Relaxed surfaces of Rh2SnTe (Pmn21)

Miller indices refer to the conventional cell with roughly a = 3.9 Å, b = 5.9 Å, c = 6.4 Å. A slab's termination, or an adsorbate's site, needn't be the most stable one. Unless it was free, the lattice is the bulk crystal's, which may come from another functional.

A (101) slab (12 Rh, 6 Sn and 6 Te atoms), relaxed in RPBE with the first 14 atoms held:
24
Lattice="6.0935 0 0 0 7.6074 0 0 0 23.4363" pbc="T T F"
Te 3.436 1.154 5.914
Te 2.657 4.958 5.914
Rh 1.557 2.724 7.015
Rh 4.536 6.528 7.015
Rh 4.397 3.319 7.288
Rh 1.696 7.123 7.288
Sn 5.802 1.137 8.162
Sn 0.291 4.941 8.162
Te 2.677 2.971 9.308
Te 3.417 6.775 9.308
Rh 1.513 0.706 10.249
Rh 4.581 4.51 10.249
Rh 4.51 1.326 10.629
Rh 1.584 5.13 10.629
Sn 0.241 2.963 11.557
Sn 5.852 6.767 11.557
Te 2.677 0.967 12.805
Te 3.416 4.771 12.805
Rh 4.65 2.497 13.616
Rh 1.444 6.301 13.616
Rh 1.544 3.208 13.792
Rh 4.55 7.012 13.792
Sn 0.319 0.956 14.937
Sn 5.774 4.76 14.937

A (101) slab with H added as an adsorbate (1 H, 12 Rh, 6 Sn and 6 Te atoms), relaxed in RPBE with the first 14 atoms held:
25
Lattice="6.0935 0 0 0 7.6074 0 0 0 23.4363" pbc="T T F"
Sn 0.325 0.934 5.96
Sn 5.769 4.738 5.96
Rh 1.56 3.185 7.072
Rh 4.533 6.989 7.072
Rh 4.656 2.479 7.285
Rh 1.438 6.283 7.285
Te 2.687 0.948 8.109
Te 3.407 4.752 8.109
Sn 0.279 2.959 9.308
Sn 5.815 6.763 9.308
Rh 4.51 1.326 10.307
Rh 1.584 5.13 10.307
Rh 1.513 0.706 10.687
Rh 4.581 4.51 10.687
Te 2.73 2.936 11.581
Te 3.39 6.747 11.582
Sn 5.797 1.156 12.736
Sn 0.308 4.882 12.742
Rh 4.411 3.311 13.641
Rh 1.612 7.067 13.691
Rh 1.585 2.708 13.872
Rh 4.577 6.553 13.941
H 0.126 6.848 14.665
Te 3.442 1.166 15.036
Te 2.698 4.919 15.023

A (101) slab with H added as an adsorbate (1 H, 12 Rh, 6 Sn and 6 Te atoms), relaxed in RPBE with the first 14 atoms held:
25
Lattice="6.0935 0 0 0 7.6074 0 0 0 23.4363" pbc="T T F"
Te 3.436 1.154 5.914
Te 2.657 4.958 5.914
Rh 1.557 2.724 7.015
Rh 4.536 6.528 7.015
Rh 4.397 3.319 7.288
Rh 1.696 7.123 7.288
Sn 5.802 1.137 8.162
Sn 0.291 4.941 8.162
Te 2.677 2.971 9.308
Te 3.417 6.775 9.308
Rh 1.513 0.706 10.249
Rh 4.581 4.51 10.249
Rh 4.51 1.326 10.629
Rh 1.584 5.13 10.629
Sn 0.262 2.962 11.553
Sn 5.856 6.767 11.561
Te 2.669 0.922 12.781
Te 3.419 4.749 12.784
Rh 1.46 6.274 13.6
Rh 4.601 2.441 13.668
Rh 1.551 3.171 13.802
Rh 4.556 6.963 13.803
Sn 0.347 0.918 14.972
Sn 5.82 4.756 14.979
H 4.327 2.717 15.214
